Relaxed structures from a DFT study of interstitial H near the interface of monoclinic ZrO2(001) on amorphous SiO2

They can include metastable forms and reference structures, such as a clean host or a free molecule. Learned potentials proposed many of the starting structures, and made any amorphous part.

A periodic cell (HO178Si39Zr50, net moment 1 μB), relaxed in r2SCAN:
268
Lattice="11.5549 0 0 0.1303 11.6515 0 0 0 26.6745" pbc="T T T"
O 0.556 4.125 0.047
O 10.603 1.852 0.1
O 2.899 8.713 0.089
O 8.019 8.909 0.099
O 3.488 11.418 0.052
O 1.178 6.804 0.191
O 6.226 4.204 0.295
O 2.788 2.299 0.474
O 9.755 5.353 0.544
O 0.595 9.391 0.492
O 7.505 0.274 0.609
Zr 5.731 11.496 0.699
O 5.473 7.074 0.773
Zr 3.546 6.833 1.013
Zr 10.087 9.086 0.996
Zr 7.836 4.523 1.244
Zr 0.802 2.255 1.25
Zr 9.192 0.791 1.406
Zr 4.787 3.222 1.397
Zr 0.152 5.635 1.605
Zr 2.438 10.188 1.556
Zr 6.874 8.038 1.68
O 1.217 0.327 1.782
O 8.392 2.712 1.813
O 3.664 4.92 1.752
O 5.934 9.811 1.892
O 10.749 7.426 2.021
O 5.514 1.459 2.354
O 10.208 10.78 2.404
O 7.808 6.211 2.471
O 0.922 3.813 2.56
O 3.324 8.445 2.577
O 8.695 8.728 2.728
O 10.906 1.755 2.76
O 6.351 4.037 2.831
O 1.757 6.329 2.804
O 3.917 11.06 2.766
O 3.558 2.868 3.23
O 10.419 5.166 3.246
O 8.191 0.56 3.287
O 1.258 9.821 3.27
O 5.929 7.642 3.504
Zr 0.223 0.01 3.692
Zr 7.213 2.318 3.725
Zr 2.654 4.65 3.74
Zr 9.58 7.035 3.749
Zr 4.891 9.436 3.777
Zr 4.008 1.067 4.045
Zr 8.746 10.389 4.118
Zr 10.949 3.386 4.187
Zr 6.38 5.735 4.196
Zr 1.799 8.011 4.155
O 1.963 0.775 4.437
O 8.937 3.05 4.537
O 4.371 5.416 4.496
O 6.724 10.103 4.486
O 11.335 7.602 4.594
O 5.906 1.335 5.052
O 1.318 3.67 5.129
O 8.29 5.977 5.144
O 10.634 10.65 5.067
O 3.682 8.322 5.184
O 11.259 1.484 5.375
O 6.67 3.812 5.413
O 2.097 6.127 5.436
O 9.043 8.46 5.398
O 4.429 10.82 5.372
O 3.62 2.084 5.921
O 1.377 9.066 5.935
O 8.351 11.414 5.947
O 10.579 4.43 5.991
O 6.003 6.652 6.074
Zr 1.613 1.751 6.344
Zr 6.341 11.05 6.346
Zr 8.547 4.087 6.409
Zr 3.963 6.406 6.427
Zr 10.944 8.687 6.394
Zr 9.984 0.425 6.751
Zr 5.364 2.774 6.755
Zr 0.779 5.109 6.828
Zr 7.761 7.405 6.829
Zr 3.139 9.735 6.782
O 6.793 9.207 7.146
O 2.187 11.55 7.096
O 9.061 2.26 7.181
O 4.408 4.571 7.182
O 11.424 6.916 7.281
O 6.247 1.058 7.697
O 10.966 10.366 7.686
O 1.655 3.389 7.757
O 8.638 5.705 7.822
O 4.031 8.028 7.808
O 0.113 1.289 8.006
O 7.066 3.645 8.03
O 4.831 10.596 7.982
O 2.469 5.962 8.082
O 9.432 8.255 8.081
O 2.005 9.369 8.536
O 8.884 0.083 8.566
O 4.29 2.442 8.582
O 11.231 4.748 8.677
O 6.704 7.093 8.719
Zr 1.105 11.202 8.948
Zr 7.971 1.898 8.971
Zr 3.35 4.246 9.042
Zr 5.72 8.875 9.005
Zr 10.313 6.573 9.143
Zr 4.741 0.602 9.341
Zr 0.163 2.926 9.436
Zr 9.454 9.917 9.399
Zr 7.182 5.251 9.504
Zr 2.511 7.618 9.499
O 2.735 0.215 9.753
O 7.464 9.588 9.797
O 9.715 2.469 9.932
O 5.133 4.947 9.918
O 0.535 7.181 9.983
O 6.637 0.829 10.31
O 11.336 10.212 10.264
O 2.051 3.186 10.372
O 9.062 5.451 10.515
O 4.441 7.809 10.455
O 0.469 0.992 10.622
O 7.361 3.335 10.586
O 5.198 10.308 10.588
O 2.836 5.655 10.691
O 9.777 7.996 10.815
O 4.355 1.626 11.145
O 2.115 8.955 11.156
O 9.034 11.053 11.2
O 11.348 3.891 11.34
Zr 2.332 1.216 11.612
O 6.764 6.165 11.593
Zr 9.279 3.642 11.668
Zr 4.749 5.964 11.684
Zr 7.125 10.523 11.689
Zr 0.117 8.344 11.779
Zr 6.195 2.204 11.852
Zr 10.82 11.647 11.903
Zr 3.865 9.555 11.96
Zr 1.57 4.626 12.092
Zr 8.503 7.061 12.422
O 7.601 8.806 12.456
O 3.066 11.251 12.464
O 5.048 3.867 12.575
O 1.476 6.978 12.646
O 11.077 9.937 12.788
O 9.703 1.652 12.932
O 7.265 0.662 12.986
O 2.572 2.903 12.952
O 4.01 7.827 13.114
O 0.691 0.643 13.247
O 7.647 3.09 13.167
O 9.449 4.956 13.2
O 5.511 10.592 13.177
O 3.316 5.475 13.348
O 10.574 7.121 13.278
Si 4.042 3.101 13.603
O 4.792 1.591 13.726
Si 8.293 1.715 13.735
O 0.507 4.848 13.743
Si 2.732 6.96 13.653
Si 10.689 5.625 14.007
Si 5.053 0.035 14.313
O 1.586 9.876 14.345
O 8.16 6.974 14.461
Si 0.824 11.35 14.54
O 3.964 3.603 15.108
O 10.875 11.094 15.149
O 2.295 7.445 15.16
O 3.955 11.095 15.156
O 8.221 1.675 15.373
O 6.139 0.224 15.497
O 10.513 5.424 15.623
Si 1.605 8.846 15.608
O 9.039 9.183 15.667
O 1.518 0.352 15.807
Si 8.338 7.715 15.85
O 11.617 8.721 16.075
Si 10.436 9.853 16.097
Si 6.915 1.363 16.31
Si 2.918 11.161 16.366
O 6.87 7.885 16.533
O 6.005 2.71 16.564
Si 4.617 3.545 16.55
O 2.478 9.63 16.753
O 4.818 5.115 16.972
Si 10.372 5.905 17.143
O 9.155 6.967 17.081
O 3.491 2.946 17.539
O 3.419 0.271 17.644
O 0.214 6.588 17.632
O 10.3 10.431 17.591
O 7.245 0.761 17.783
O 4.663 7.713 17.789
Si 6.169 8.385 17.861
Si 4.196 6.195 17.966
O 6.363 9.963 17.988
O 10.123 4.758 18.317
O 2.67 6.023 18.336
Si 3.061 1.654 18.404
O 1.492 1.673 18.751
Si 7.086 11.176 18.803
Si 1.195 6.448 18.889
Si 10.13 10.701 19.154
O 6.704 7.761 19.287
O 5.039 5.713 19.427
O 10.777 0.412 19.542
O 8.523 10.776 19.463
O 3.993 1.762 19.712
O 1.335 7.828 19.687
Si 10.811 4.429 19.774
Si 0.373 1.479 19.915
H 4.781 4.888 19.883
O 0.643 5.277 19.855
O 11.154 2.884 20.046
O 10.839 9.504 19.997
O 5.99 11.499 19.95
Si 6.298 6.577 20.255
O 7.466 5.523 20.426
O 1.831 10.248 20.5
Si 0.736 9.041 20.56
Si 4.83 0.82 20.723
O 9.867 4.865 21.023
O 1.18 1.021 21.266
O 5.827 1.814 21.51
O 3.687 0.031 21.59
O 5.525 6.928 21.617
Si 2.21 11.354 21.645
Si 8.417 5.037 21.67
O 5.283 4.32 21.964
O 0.579 8.587 22.107
O 7.775 3.629 22.204
Si 6.257 3.065 22.41
Si 5.091 5.774 22.704
O 8.362 6.225 22.783
O 1.75 10.707 23.075
O 3.59 5.889 23.192
Si 0.772 9.434 23.479
O 6.034 2.55 23.919
O 6.09 5.853 23.954
O 10.892 9.925 24.001
Si 7.478 6.655 24.105
O 7.186 8.218 24.316
O 10.203 0.71 24.391
O 1.698 4.749 24.393
O 11.361 2.99 24.469
O 8.382 10.464 24.53
O 3.541 1.458 24.623
Si 3.207 5.224 24.649
O 1.361 8.488 24.642
O 10.775 5.507 24.806
Si 9.9 10.86 24.859
Si 4.801 2.466 24.957
O 4.14 3.933 24.968
Si 0.332 4.381 25.121
Si 11.197 1.61 25.26
O 8.232 6.067 25.405
Si 7.363 9.489 25.352
O 1.135 1.024 25.673
O 3.463 6.268 25.788
O 6.028 10.28 25.754
Si 9.793 6.256 25.852
Si 2.76 1.086 26.011
O 10.229 7.773 26.044
Si 1.399 8.292 26.249
O 5.264 1.87 26.397
O 10.055 10.851 26.472

A periodic cell (HO178Si39Zr50, charge -1), relaxed in r2SCAN:
268
Lattice="11.5549 0 0 0.1303 11.6515 0 0 0 26.6745" pbc="T T T"
O 0.623 4.153 0.045
O 10.635 1.905 0.11
O 2.942 8.733 0.107
O 8.066 8.941 0.115
O 3.511 11.437 0.058
O 1.222 6.836 0.212
O 6.243 4.207 0.297
O 2.836 2.313 0.495
O 0.634 9.418 0.501
O 7.536 0.307 0.613
O 9.807 5.362 0.557
Zr 5.774 11.507 0.647
O 5.514 7.078 0.797
Zr 3.579 6.836 1
Zr 10.125 9.105 0.993
Zr 0.842 2.275 1.24
Zr 7.861 4.551 1.219
Zr 9.231 0.817 1.402
Zr 4.802 3.227 1.374
Zr 0.185 5.652 1.592
Zr 2.47 10.208 1.556
Zr 6.908 8.069 1.668
O 1.242 0.344 1.791
O 8.417 2.743 1.811
O 3.688 4.93 1.77
O 5.948 9.832 1.89
O 10.787 7.449 2.037
O 5.539 1.484 2.359
O 10.238 10.806 2.426
O 7.844 6.234 2.463
O 0.948 3.833 2.56
O 3.349 8.464 2.592
O 8.729 8.75 2.735
O 10.939 1.776 2.761
O 6.382 4.068 2.83
O 1.782 6.343 2.817
O 3.933 11.075 2.786
O 3.576 2.879 3.237
O 8.217 0.583 3.286
O 10.451 5.184 3.252
O 1.281 9.835 3.278
O 5.973 7.665 3.514
Zr 0.244 0.024 3.688
Zr 7.228 2.338 3.706
Zr 2.681 4.664 3.733
Zr 9.609 7.05 3.739
Zr 4.914 9.448 3.771
Zr 4.035 1.082 4.036
Zr 1.822 8.024 4.146
Zr 8.772 10.413 4.108
Zr 10.972 3.404 4.175
Zr 6.406 5.753 4.179
O 1.984 0.792 4.441
O 8.959 3.065 4.535
O 4.398 5.438 4.497
O 6.749 10.125 4.482
O 11.359 7.611 4.604
O 5.927 1.349 5.048
O 1.335 3.68 5.13
O 8.308 5.994 5.139
O 10.654 10.659 5.074
O 3.699 8.334 5.185
O 11.276 1.492 5.379
O 6.69 3.823 5.414
O 2.119 6.134 5.44
O 9.066 8.466 5.404
O 4.451 10.825 5.376
O 3.641 2.09 5.926
O 1.397 9.077 5.938
O 8.371 11.431 5.944
O 10.598 4.443 5.99
O 6.029 6.66 6.082
Zr 1.631 1.753 6.338
Zr 6.363 11.057 6.337
Zr 8.569 4.093 6.395
Zr 3.986 6.413 6.421
Zr 10.968 8.692 6.393
Zr 10.004 0.427 6.746
Zr 5.381 2.78 6.743
Zr 0.801 5.112 6.821
Zr 7.786 7.414 6.819
Zr 3.157 9.742 6.778
O 6.805 9.208 7.136
O 2.197 11.553 7.092
O 9.087 2.273 7.189
O 4.428 4.577 7.176
O 11.444 6.921 7.285
O 6.265 1.069 7.687
O 10.979 10.372 7.685
O 1.673 3.391 7.755
O 8.655 5.71 7.812
O 4.047 8.032 7.802
O 0.127 1.292 8.013
O 7.098 3.651 8.039
O 4.849 10.602 7.976
O 2.488 5.964 8.077
O 9.453 8.258 8.079
O 2.023 9.374 8.539
O 8.888 0.084 8.553
O 4.311 2.452 8.579
O 11.244 4.744 8.672
O 6.731 7.097 8.728
Zr 7.993 1.894 8.966
Zr 3.355 4.246 9.03
Zr 5.729 8.885 9.001
Zr 1.116 11.206 8.953
Zr 10.323 6.575 9.139
Zr 4.74 0.607 9.328
Zr 0.165 2.923 9.435
Zr 9.466 9.92 9.406
Zr 7.172 5.258 9.486
Zr 2.521 7.621 9.499
O 2.736 0.241 9.734
O 7.466 9.61 9.778
O 5.154 4.934 9.894
O 9.726 2.432 9.955
O 0.546 7.156 9.975
O 6.639 0.85 10.294
O 11.349 10.22 10.259
O 2.038 3.201 10.367
O 4.456 7.807 10.435
O 9.039 5.426 10.469
O 0.481 0.998 10.641
O 7.41 3.319 10.598
O 5.193 10.31 10.572
O 2.868 5.638 10.672
O 9.783 7.984 10.784
O 4.352 1.615 11.128
O 2.123 8.929 11.155
O 9.038 11.059 11.189
O 11.335 3.903 11.326
Zr 2.337 1.216 11.631
O 6.762 6.17 11.569
Zr 9.287 3.653 11.687
Zr 4.751 5.956 11.686
Zr 7.117 10.55 11.679
Zr 6.179 2.209 11.849
Zr 0.113 8.322 11.783
Zr 10.83 11.641 11.922
Zr 3.879 9.54 11.962
Zr 1.566 4.631 12.101
O 7.586 8.837 12.431
O 3.031 11.224 12.417
O 5.031 3.867 12.499
Zr 8.465 7.085 12.476
O 1.48 6.916 12.595
O 11.041 9.903 12.758
O 7.266 0.68 12.94
O 9.696 1.669 12.906
O 2.575 2.915 12.951
O 7.658 3.088 13.135
O 4.022 7.765 13.05
O 9.444 4.964 13.196
O 5.473 10.62 13.15
O 0.67 0.586 13.285
O 3.311 5.437 13.295
O 10.556 7.12 13.267
Si 4.054 3.139 13.61
Si 2.733 6.922 13.624
O 4.788 1.609 13.678
Si 8.29 1.712 13.736
O 0.477 4.836 13.722
Si 10.678 5.638 14.037
Si 5.023 0.055 14.313
O 1.582 9.816 14.318
O 8.039 6.977 14.415
Si 0.798 11.271 14.579
O 4.102 3.709 15.061
O 2.287 7.392 15.091
O 10.835 10.985 15.139
O 3.901 11.178 15.14
O 6.158 0.212 15.428
O 8.226 1.643 15.353
O 10.517 5.484 15.635
Si 1.634 8.78 15.602
O 9.055 9.031 15.678
O 1.458 0.256 15.86
Si 8.158 7.667 15.869
O 11.646 8.651 16.037
Si 10.43 9.735 16.115
Si 6.901 1.337 16.308
Si 2.906 11.11 16.403
O 6.033 2.689 16.519
O 6.714 7.995 16.458
Si 4.643 3.565 16.577
O 2.53 9.555 16.705
O 8.836 6.739 17.031
O 4.817 5.059 17.087
Si 10.184 5.874 17.18
O 3.465 2.695 17.263
O 10.311 10.297 17.608
O 3.362 0.139 17.726
O 7.2 0.669 17.74
O 11.361 6.781 17.791
O 4.588 7.528 17.847
O 2.408 6.508 17.947
Si 5.992 8.276 17.889
O 6.192 9.907 18.007
O 10.044 4.634 18.255
Si 3.972 5.904 18.288
Si 3.044 1.61 18.356
O 1.473 1.644 18.716
H 3.283 4.672 18.846
Si 1.062 6.538 18.787
Si 6.99 11.084 18.77
Si 10.066 10.673 19.149
O 6.775 7.776 19.255
O 10.726 0.404 19.45
O 8.458 10.726 19.403
O 3.99 1.778 19.643
O 4.976 5.84 19.622
Si 10.805 4.4 19.706
O 0.64 5.223 19.665
O 1.142 7.781 19.807
Si 0.333 1.456 19.855
O 11.121 2.854 20.014
O 5.974 11.521 19.954
O 10.744 9.555 20.108
Si 6.25 6.576 20.196
O 7.495 5.562 20.412
O 1.775 10.209 20.53
Si 0.638 9.037 20.62
Si 4.803 0.856 20.684
O 9.898 4.864 20.98
O 1.106 0.99 21.23
O 3.639 0.067 21.545
O 5.771 1.825 21.533
Si 8.428 5.031 21.604
Si 2.177 11.358 21.611
O 5.746 6.995 21.716
O 5.321 4.33 22.103
O 7.812 3.597 22.152
O 0.504 8.624 22.186
Si 6.287 3.072 22.396
Si 5.181 5.835 22.691
O 8.429 6.142 22.823
O 1.757 10.749 23.088
O 3.672 5.965 23.212
Si 0.796 9.48 23.511
O 6.11 2.517 23.928
O 6.108 5.896 24.032
Si 7.527 6.629 24.09
O 10.949 9.969 24.126
O 7.313 8.218 24.32
O 10.223 0.765 24.422
O 1.771 4.78 24.391
O 11.413 3.036 24.472
O 3.577 1.473 24.625
Si 3.293 5.246 24.617
O 8.417 10.518 24.567
O 1.415 8.521 24.66
O 10.846 5.551 24.829
Si 4.86 2.473 24.928
Si 9.93 10.919 24.901
O 4.187 3.934 24.99
Si 0.407 4.423 25.111
Si 11.232 1.666 25.263
Si 7.422 9.485 25.337
O 8.27 6.073 25.439
O 1.167 1.081 25.71
O 3.503 6.25 25.818
O 6.074 10.26 25.755
Si 9.83 6.268 25.856
Si 2.804 1.115 26.008
O 10.265 7.785 26.079
Si 1.442 8.32 26.254
O 5.292 1.866 26.392
O 10.076 10.914 26.522

A periodic cell (HO178Si39Zr50, charge -1), relaxed in r2SCAN:
268
Lattice="11.5549 0 0 0.1303 11.6515 0 0 0 26.6745" pbc="T T T"
O 10.582 1.827 0.104
O 0.496 4.101 0.066
O 2.879 8.682 0.13
O 7.974 8.887 0.1
O 3.452 11.397 0.054
O 1.113 6.801 0.194
O 6.193 4.151 0.316
O 2.776 2.268 0.504
O 9.689 5.347 0.517
O 0.57 9.375 0.481
O 7.497 0.25 0.622
Zr 5.73 11.461 0.618
O 5.453 7.008 0.87
Zr 10.053 9.052 0.947
Zr 3.51 6.8 1.075
Zr 0.784 2.249 1.238
Zr 7.806 4.518 1.229
Zr 9.184 0.776 1.398
Zr 4.746 3.185 1.374
Zr 0.101 5.625 1.567
Zr 2.413 10.178 1.554
Zr 6.853 8.034 1.671
O 1.184 0.308 1.79
O 8.37 2.706 1.82
O 3.644 4.88 1.815
O 5.879 9.793 1.888
O 10.716 7.414 2.027
O 5.496 1.459 2.379
O 10.186 10.772 2.412
O 7.794 6.205 2.486
O 0.896 3.811 2.563
O 3.299 8.45 2.622
O 8.673 8.725 2.733
O 10.894 1.75 2.765
O 6.334 4.04 2.849
O 1.735 6.322 2.801
O 3.872 11.048 2.797
O 3.516 2.837 3.25
O 10.387 5.154 3.242
O 8.18 0.557 3.297
O 1.223 9.802 3.278
O 5.935 7.648 3.546
Zr 7.187 2.311 3.707
Zr 2.637 4.633 3.729
Zr 9.557 7.026 3.733
Zr 0.332 11.647 3.681
Zr 4.873 9.426 3.776
Zr 3.997 1.051 4.038
Zr 8.735 10.386 4.099
Zr 10.93 3.381 4.171
Zr 6.364 5.729 4.185
Zr 1.779 7.999 4.151
O 1.941 0.76 4.451
O 8.92 3.043 4.546
O 4.354 5.415 4.515
O 6.711 10.113 4.486
O 11.316 7.586 4.606
O 5.892 1.323 5.065
O 1.293 3.652 5.137
O 10.616 10.63 5.075
O 8.269 5.971 5.153
O 3.662 8.307 5.204
O 11.234 1.47 5.38
O 6.654 3.801 5.429
O 2.078 6.112 5.449
O 9.027 8.443 5.412
O 4.416 10.799 5.388
O 3.607 2.072 5.936
O 1.363 9.06 5.945
O 10.566 4.434 5.992
O 8.341 11.408 5.954
O 5.996 6.639 6.103
Zr 1.596 1.736 6.331
Zr 6.335 11.042 6.338
Zr 8.538 4.079 6.395
Zr 3.954 6.397 6.426
Zr 10.934 8.676 6.388
Zr 9.973 0.409 6.741
Zr 5.348 2.759 6.745
Zr 0.769 5.093 6.82
Zr 7.756 7.393 6.824
Zr 3.13 9.72 6.784
O 2.173 11.533 7.1
O 9.062 2.257 7.196
O 4.409 4.564 7.197
O 6.784 9.192 7.151
O 11.425 6.91 7.298
O 6.248 1.057 7.703
O 10.957 10.36 7.69
O 1.651 3.382 7.761
O 8.635 5.699 7.826
O 4.03 8.019 7.823
O 0.108 1.283 8.009
O 4.83 10.592 7.989
O 7.078 3.643 8.052
O 2.472 5.953 8.098
O 9.436 8.246 8.093
O 8.873 0.072 8.566
O 4.29 2.437 8.586
O 2.002 9.356 8.552
O 11.219 4.734 8.678
O 6.709 7.083 8.749
Zr 1.104 11.197 8.947
Zr 7.981 1.887 8.969
Zr 3.351 4.237 9.041
Zr 5.719 8.877 9.01
Zr 10.32 6.567 9.143
Zr 4.74 0.598 9.336
Zr 0.16 2.915 9.428
Zr 9.461 9.913 9.404
Zr 7.159 5.245 9.492
Zr 2.522 7.612 9.509
O 2.733 0.224 9.741
O 7.465 9.591 9.798
O 5.146 4.914 9.94
O 9.72 2.428 9.961
O 0.545 7.142 10.002
O 6.637 0.841 10.317
O 11.342 10.205 10.268
O 2.03 3.194 10.366
O 9.023 5.43 10.485
O 4.453 7.797 10.461
O 0.471 0.987 10.623
O 7.404 3.313 10.603
O 5.197 10.306 10.587
O 2.868 5.635 10.708
O 9.782 7.974 10.812
O 4.352 1.642 11.128
O 2.13 8.935 11.171
O 9.043 11.054 11.202
O 11.342 3.909 11.329
Zr 2.333 1.212 11.61
O 6.759 6.17 11.618
Zr 9.291 3.654 11.677
Zr 4.756 5.96 11.723
Zr 7.131 10.537 11.688
Zr 0.129 8.324 11.794
Zr 6.178 2.212 11.859
Zr 10.832 11.635 11.919
Zr 3.884 9.543 11.974
Zr 1.573 4.632 12.106
O 3.08 11.243 12.432
Zr 8.502 7.083 12.467
O 7.606 8.822 12.458
O 5.038 3.867 12.59
O 1.502 6.952 12.652
O 11.075 9.916 12.784
O 9.709 1.665 12.921
O 2.57 2.912 12.928
O 7.271 0.69 12.967
O 7.671 3.101 13.127
O 4.04 7.786 13.095
O 0.723 0.642 13.228
O 9.458 4.956 13.195
O 5.532 10.611 13.165
O 10.6 7.103 13.26
O 3.321 5.457 13.368
Si 4.028 3.096 13.63
O 4.792 1.587 13.682
Si 8.302 1.732 13.74
O 0.498 4.829 13.732
Si 2.75 6.951 13.678
Si 10.692 5.621 14.034
Si 5.081 0.049 14.319
O 1.621 9.896 14.339
O 8.243 6.998 14.466
Si 0.887 11.38 14.553
O 3.905 3.526 15.136
O 3.987 11.08 15.132
O 10.936 11.135 15.145
O 2.322 7.482 15.153
O 8.23 1.718 15.363
O 6.164 0.288 15.48
O 10.531 5.416 15.634
Si 1.651 8.883 15.628
O 9.115 9.225 15.599
O 1.596 0.404 15.782
Si 8.42 7.764 15.864
O 0.109 8.759 16.082
Si 10.486 9.894 16.102
Si 6.912 1.437 16.325
Si 2.985 11.206 16.378
O 6.019 2.793 16.507
O 6.957 7.95 16.49
Si 4.617 3.636 16.572
O 4.757 5.219 16.828
O 2.51 9.687 16.758
O 9.292 7.045 17.06
Si 10.468 5.933 17.17
O 3.525 0.337 17.605
O 3.554 2.998 17.598
O 0.359 6.545 17.583
O 10.327 10.468 17.585
O 4.748 7.801 17.724
O 7.236 0.837 17.787
Si 6.256 8.425 17.853
O 6.441 10.027 17.909
Si 4.377 6.241 18.046
O 10.183 4.814 18.346
Si 3.149 1.688 18.439
O 2.81 6.118 18.377
O 1.571 1.63 18.745
Si 7.105 11.213 18.791
Si 1.324 6.456 18.886
O 5.351 5.75 19.221
O 6.912 7.847 19.218
Si 10.158 10.751 19.157
O 8.559 10.862 19.444
O 10.832 0.449 19.523
O 1.312 7.873 19.642
O 4.048 1.736 19.756
Si 10.883 4.466 19.809
Si 0.444 1.497 19.908
O 0.712 5.317 19.857
O 6.008 11.481 19.943
O 11.257 2.913 20.001
O 10.849 9.554 20.007
Si 6.442 6.564 20.104
O 7.691 5.568 20.303
Si 0.746 9.057 20.549
O 1.849 10.258 20.51
Si 4.888 0.807 20.772
O 9.961 4.807 21.092
H 3.819 5.941 21.159
O 1.221 1.029 21.276
O 5.845 6.955 21.537
O 3.721 0.01 21.62
O 5.903 1.725 21.602
Si 8.451 5.046 21.629
Si 2.247 11.357 21.651
O 5.157 4.186 21.972
O 0.582 8.599 22.099
O 7.752 3.654 22.159
Si 4.807 5.804 22.281
Si 6.234 3.095 22.411
O 8.43 6.192 22.789
O 1.763 10.712 23.086
O 3.584 5.98 23.369
Si 0.792 9.431 23.469
O 5.978 5.794 23.697
O 6.064 2.547 23.952
Si 7.333 6.547 23.972
O 10.918 9.915 24.03
O 7.139 8.139 24.311
O 10.178 0.691 24.403
O 11.333 2.985 24.477
O 1.741 4.686 24.492
O 8.382 10.395 24.522
O 3.543 1.448 24.632
O 1.374 8.484 24.646
Si 3.269 5.2 24.706
O 10.767 5.498 24.814
Si 9.888 10.83 24.851
Si 4.826 2.451 24.955
O 4.144 3.89 25.134
Si 0.328 4.375 25.119
Si 11.173 1.603 25.253
O 8.131 6.002 25.34
Si 7.343 9.402 25.298
O 1.119 1.04 25.694
O 6.029 10.243 25.727
Si 9.684 6.217 25.781
O 3.417 6.177 25.944
Si 2.753 1.08 26.003
O 10.139 7.734 26.041
Si 1.39 8.275 26.244
O 5.255 1.801 26.407
O 10.024 10.833 26.475
